Relaxed structures: P-42m AgIn5Se8(001) on Fm-3m GeTe(100)

2 cells of AgIn5Se8(001) on 4 of GeTe(100), with [100] along [001]; the film is strained by +2.3% and +2.3% in the plane and −2.8% along its normal. The learned potential PET-MAD placed the film on the substrate, for up to three pairs of terminations. DFT then relaxed up to 6 Å on each side of the interface, with the rest of the substrate held and the rest of the film rigid, and the same atoms of each slab alone.

The interface (4 Ag, 32 Ge, 20 In, 32 Se and 32 Te atoms), relaxed in r2SCAN+rVV10:
120
Lattice="4.2036 4.2036 0 -8.4071 8.4071 0 0 0 57.6" pbc="T T F"
Te 0.001 4.084 6.681
Te -4.203 8.287 6.681
Te 0.001 8.287 6.681
Te -4.203 12.491 6.681
Ge -2.101 2.268 6.853
Ge 2.103 2.268 6.853
Ge -6.304 6.472 6.853
Ge -2.101 6.472 6.853
Ge -0.004 0.091 9.515
Ge -4.208 4.295 9.515
Ge -0.004 4.295 9.515
Ge -4.208 8.499 9.515
Te -2.101 6.205 9.635
Te 2.103 6.205 9.635
Te -6.305 10.408 9.635
Te -2.101 10.408 9.635
Te 0 0 12.657
Ge -2.102 2.102 12.657
Ge 2.102 2.102 12.657
Te -4.204 4.204 12.657
Te 0 4.204 12.657
Ge -6.305 6.305 12.657
Ge -2.102 6.305 12.657
Te -4.204 8.407 12.657
Ge 0 0 15.63
Te -2.102 2.102 15.63
Te 2.102 2.102 15.63
Ge -4.204 4.204 15.63
Ge 0 4.204 15.63
Te -6.305 6.305 15.63
Te -2.102 6.305 15.63
Ge -4.204 8.407 15.63
Te 0 0 18.602
Ge -2.102 2.102 18.602
Ge 2.102 2.102 18.602
Te -4.204 4.204 18.602
Te 0 4.204 18.602
Ge -6.305 6.305 18.602
Ge -2.102 6.305 18.602
Te -4.204 8.407 18.602
Ge 0 0 21.574
Te -2.102 2.102 21.574
Te 2.102 2.102 21.574
Ge -4.204 4.204 21.574
Ge 0 4.204 21.574
Te -6.305 6.305 21.574
Te -2.102 6.305 21.574
Ge -4.204 8.407 21.574
Te -4.175 4.198 24.546
Te 0.026 4.183 24.582
Ge 1.918 6.319 24.642
Ge -2.187 6.432 24.645
Te -8.351 8.428 24.611
Te -4.148 8.427 24.601
Ge 1.976 2.148 24.739
Ge -2.21 10.614 24.719
Ge -4.301 4.448 27.33
Ge -0.23 4.192 27.366
Te -2.051 2.068 27.524
Ge 4.033 4.222 27.467
Te -2.097 6.266 27.537
Ge -4.345 8.526 27.45
Te -6.24 6.365 27.574
Te -6.245 10.538 27.582
Ag 0.112 6.824 29.577
Se -0.034 0.493 30.461
Se -4.23 8.928 30.471
Se -0.028 4.404 30.557
Se -4.222 4.968 30.62
In -6.337 8.758 31.919
In 2.14 4.527 31.991
In -2.192 8.796 32.002
In -2.115 4.577 32.07
Se -2.311 2.445 33.631
Se 2.233 2.438 33.624
Se -6.502 6.713 33.632
Se -1.936 6.717 33.65
In -0.029 2.487 34.914
In -4.233 6.691 34.914
Se -0.03 0.198 36.174
Se -4.234 4.401 36.174
Se -0.023 4.775 36.174
Se -4.226 8.979 36.174
In -2.13 4.587 37.815
In 2.073 4.589 37.821
In -6.333 8.791 37.815
In -2.13 8.793 37.821
Se -1.928 2.487 39.294
Se 1.886 2.485 39.293
Se -6.132 6.691 39.294
Se -2.318 6.689 39.293
Ag -0.022 6.692 40.619
Ag -4.225 10.895 40.619
Se -0.026 0.589 41.926
Se -0.032 4.392 41.926
Se -4.23 4.792 41.926
Se -4.236 8.595 41.926
In -2.131 4.587 43.406
In 2.073 4.586 43.397
In -6.334 8.79 43.406
In -2.13 8.79 43.397
Se -2.306 2.482 45.047
Se 2.248 2.489 45.046
Se -6.51 6.685 45.047
Se -1.955 6.692 45.046
In -0.029 2.487 46.318
In -4.233 6.691 46.318
Se -0.062 0.208 47.608
Se -4.195 4.421 47.582
Se -0.066 4.754 47.586
Se -4.204 8.969 47.608
In 2.007 4.69 49.246
In -2.069 8.684 49.24
In -6.335 8.79 49.204
In -2.133 4.58 49.303
Se 1.724 2.495 50.703
Se -5.986 6.673 50.702
Se -2.134 2.494 50.772
Se -2.125 6.673 50.762
Ag -4.233 10.887 50.891

The strained slab of P-42m AgIn5Se8(001) alone (4 Ag, 20 In and 32 Se atoms), relaxed in r2SCAN+rVV10:
56
Lattice="4.2036 4.2036 0 -8.4071 8.4071 0 0 0 33.6" pbc="T T F"
Ag -0.028 6.703 6.52
Se -0.018 0.39 6.644
Se -4.246 8.82 6.642
Se -0.016 4.253 6.712
Se -4.242 4.95 6.711
In -6.335 8.809 8.11
In 2.176 4.537 8.173
In -2.129 4.604 8.214
In -2.236 8.873 8.168
Se -2.308 2.47 9.806
Se 2.236 2.463 9.832
Se -6.499 6.744 9.828
Se -1.959 6.74 9.805
In -0.031 2.502 11.104
In -4.235 6.706 11.104
Se -0.033 0.213 12.363
Se -4.236 4.416 12.363
Se -0.025 4.79 12.364
Se -4.228 8.993 12.364
In -2.132 4.602 14.004
In 2.071 4.604 14.01
In -6.335 8.806 14.004
In -2.132 8.808 14.01
Se -1.93 2.502 15.483
Se 1.884 2.5 15.482
Se -6.134 6.706 15.483
Se -2.32 6.703 15.482
Ag -0.024 6.707 16.808
Ag -4.227 10.91 16.808
Se -0.028 0.604 18.115
Se -0.035 4.407 18.115
Se -4.232 4.807 18.115
Se -4.238 8.61 18.115
In -2.133 4.601 19.595
In 2.071 4.601 19.586
In -6.337 8.805 19.595
In -2.132 8.804 19.586
Se -2.308 2.496 21.236
Se 2.246 2.504 21.235
Se -6.512 6.7 21.236
Se -1.958 6.707 21.235
In -0.031 2.502 22.507
In -4.235 6.706 22.507
Se -0.065 0.223 23.797
Se -4.197 4.436 23.771
Se -0.068 4.769 23.775
Se -4.206 8.984 23.797
In 2.005 4.705 25.435
In -2.071 8.699 25.429
In -6.338 8.804 25.393
In -2.135 4.595 25.492
Se 1.722 2.51 26.892
Se -5.988 6.688 26.891
Se -2.136 2.509 26.961
Se -2.127 6.688 26.951
Ag -4.235 10.901 27.08
